Relaxed structures from a DFT study of the etch step (*Si)3Si• + IF5(g) → (*Si)3SiF + IF4(g) (the dangling bond taking F from IF5) on Si(111), with one F on each top Si atom

They can include metastable forms and reference structures, such as a clean host or a free molecule. Learned potentials proposed many of the starting structures, and made any amorphous part.

A slab (F13H9ISi54, net moment 1 μB), relaxed in r2SCAN+rVV10 with the first 27 atoms held:
77
Lattice="11.531 0 0 -5.7655 9.9861 0 0 0 27.5" pbc="T T F"
H 1.922 1.11 6
H 5.765 1.11 6
H 9.609 1.11 6
H 0 4.438 6
H 3.844 4.438 6
H 7.687 4.438 6
H -1.922 7.767 6
H 1.922 7.767 6
H 5.766 7.767 6
Si 1.922 1.11 7.495
Si 5.765 1.11 7.495
Si 9.609 1.11 7.495
Si 0 4.438 7.495
Si 3.844 4.438 7.495
Si 7.687 4.438 7.495
Si -1.922 7.767 7.495
Si 1.922 7.767 7.495
Si 5.766 7.767 7.495
Si 0 0 8.28
Si 3.844 0 8.28
Si 7.687 0 8.28
Si -1.922 3.329 8.28
Si 1.922 3.329 8.28
Si 5.766 3.329 8.28
Si -3.844 6.657 8.28
Si 0 6.657 8.28
Si 3.844 6.657 8.28
Si 0.003 0.002 10.628
Si 7.686 0.003 10.631
Si -1.922 3.328 10.63
Si 1.926 3.328 10.633
Si 5.764 3.324 10.631
Si -3.839 6.661 10.622
Si -0.003 6.659 10.624
Si 3.839 6.655 10.628
Si -1.919 9.982 10.628
Si 0.002 2.22 11.414
Si 3.845 2.209 11.424
Si 7.688 2.221 11.424
Si -1.922 5.548 11.411
Si 1.912 5.55 11.415
Si 5.772 5.551 11.392
Si -3.842 8.876 11.416
Si 0.003 8.873 11.421
Si 3.846 8.877 11.403
Si 5.767 5.547 13.741
Si 0.002 2.221 13.77
Si 3.85 2.211 13.786
Si 7.688 2.222 13.786
Si -1.922 5.548 13.766
Si 1.913 5.548 13.773
Si -3.838 8.879 13.776
Si 0.007 8.874 13.781
Si 3.845 8.883 13.755
Si 3.844 4.441 14.423
Si 1.92 1.113 14.54
Si 5.773 1.105 14.549
Si 9.615 1.11 14.53
Si -0.005 4.436 14.538
Si 7.681 4.448 14.527
Si -1.917 7.763 14.533
Si 1.938 7.764 14.529
Si 5.763 7.762 14.502
F 1.908 1.105 16.141
F 5.783 1.078 16.148
F 9.624 1.09 16.132
F -0.032 4.429 16.137
F 7.649 4.498 16.131
F 5.729 7.715 16.119
F -1.925 7.756 16.134
F 2.002 7.756 16.134
F 4.941 3.704 17.388
F 2.613 4.988 17.457
I 4.398 5.448 17.95
F 6.048 5.633 18.845
F 3.721 6.918 18.917
F 3.943 4.537 19.466

A slab (F13H9ISi54, net moment 1 μB), relaxed in r2SCAN+rVV10 with the first 27 atoms held:
77
Lattice="11.531 0 0 -5.7655 9.9861 0 0 0 27.5" pbc="T T F"
H 1.922 1.11 6
H 5.765 1.11 6
H 9.609 1.11 6
H 0 4.438 6
H 3.844 4.438 6
H 7.687 4.438 6
H -1.922 7.767 6
H 1.922 7.767 6
H 5.766 7.767 6
Si 1.922 1.11 7.495
Si 5.765 1.11 7.495
Si 9.609 1.11 7.495
Si 0 4.438 7.495
Si 3.844 4.438 7.495
Si 7.687 4.438 7.495
Si -1.922 7.767 7.495
Si 1.922 7.767 7.495
Si 5.766 7.767 7.495
Si 0 0 8.28
Si 3.844 0 8.28
Si 7.687 0 8.28
Si -1.922 3.329 8.28
Si 1.922 3.329 8.28
Si 5.766 3.329 8.28
Si -3.844 6.657 8.28
Si 0 6.657 8.28
Si 3.844 6.657 8.28
Si 3.842 -0.001 10.621
Si 7.691 0 10.629
Si 11.528 0.002 10.634
Si -1.92 3.326 10.629
Si 1.924 3.326 10.633
Si 5.762 3.331 10.633
Si -3.844 6.659 10.621
Si -0.001 6.658 10.622
Si 3.847 6.657 10.633
Si 0.002 2.221 11.428
Si 3.844 2.21 11.42
Si 7.686 2.22 11.413
Si -1.923 5.548 11.399
Si 1.919 5.55 11.407
Si 5.774 5.552 11.421
Si -3.842 8.876 11.404
Si -0.001 8.877 11.398
Si 3.843 8.874 11.429
Si -1.927 5.551 13.749
Si -0.006 8.879 13.748
Si 0.002 2.219 13.793
Si 3.843 2.213 13.779
Si 7.687 2.219 13.768
Si 1.934 5.541 13.764
Si 5.77 5.552 13.78
Si -3.844 8.876 13.755
Si 3.845 8.875 13.794
Si 1.925 1.1 14.541
Si 5.769 1.106 14.527
Si 9.605 1.112 14.54
Si 3.857 4.43 14.454
Si 7.692 4.437 14.527
Si -0.004 4.453 14.512
Si -1.921 7.767 14.512
Si 1.907 7.764 14.512
Si 5.775 7.769 14.542
F 1.921 1.048 16.141
F 5.78 1.088 16.13
F 9.593 1.12 16.143
F 7.713 4.436 16.13
F -0.026 4.532 16.128
F 1.824 7.745 16.128
F -1.899 7.754 16.117
F 5.82 7.8 16.141
F 2.488 3.705 17.189
F 3.802 5.985 17.168
I 2.253 5.367 18.111
F 3.531 4.641 19.194
F 1.092 4.508 19.32
F 2.424 6.819 19.298

A slab (F13H9ISi54, net moment 1 μB), relaxed in r2SCAN+rVV10 with the first 27 atoms held:
77
Lattice="11.531 0 0 -5.7655 9.9861 0 0 0 27.5" pbc="T T F"
H 1.922 1.11 6
H 5.765 1.11 6
H 9.609 1.11 6
H 0 4.438 6
H 3.844 4.438 6
H 7.687 4.438 6
H -1.922 7.767 6
H 1.922 7.767 6
H 5.766 7.767 6
Si 1.922 1.11 7.495
Si 5.765 1.11 7.495
Si 9.609 1.11 7.495
Si 0 4.438 7.495
Si 3.844 4.438 7.495
Si 7.687 4.438 7.495
Si -1.922 7.767 7.495
Si 1.922 7.767 7.495
Si 5.766 7.767 7.495
Si 0 0 8.28
Si 3.844 0 8.28
Si 7.687 0 8.28
Si -1.922 3.329 8.28
Si 1.922 3.329 8.28
Si 5.766 3.329 8.28
Si -3.844 6.657 8.28
Si 0 6.657 8.28
Si 3.844 6.657 8.28
Si 0.005 0.003 10.625
Si 7.683 0.003 10.625
Si -1.921 3.328 10.628
Si 1.925 3.333 10.635
Si 5.763 3.333 10.635
Si 3.844 6.648 10.633
Si -3.843 6.658 10.625
Si 0.001 6.657 10.625
Si -1.922 9.984 10.625
Si 0.002 2.221 11.414
Si 3.845 2.211 11.416
Si 7.687 2.221 11.414
Si -1.921 5.549 11.406
Si 1.914 5.553 11.432
Si 5.775 5.553 11.432
Si -3.842 8.874 11.413
Si 0 8.874 11.412
Si 3.844 8.876 11.382
Si 3.844 8.883 13.724
Si 0.001 2.22 13.771
Si 3.845 2.211 13.774
Si 7.688 2.22 13.771
Si -1.921 5.546 13.759
Si 1.922 5.542 13.798
Si 5.766 5.542 13.796
Si -3.842 8.876 13.771
Si -0.002 8.875 13.77
Si 1.921 1.109 14.532
Si 5.77 1.108 14.531
Si 9.611 1.103 14.516
Si -0.008 4.436 14.541
Si 3.845 4.424 14.464
Si 7.697 4.436 14.54
Si -1.921 7.759 14.527
Si 1.935 7.778 14.509
Si 5.753 7.777 14.509
F 1.915 1.103 16.135
F 5.776 1.1 16.134
F 9.611 1.054 16.12
F -0.054 4.42 16.141
F 7.742 4.421 16.14
F -1.922 7.754 16.13
F 5.685 7.847 16.123
F 2.003 7.85 16.124
F 2.532 5.303 17.274
F 5.164 5.316 17.307
I 3.832 6.352 18.206
F 3.824 4.897 19.311
F 2.48 6.939 19.381
F 5.147 6.95 19.416
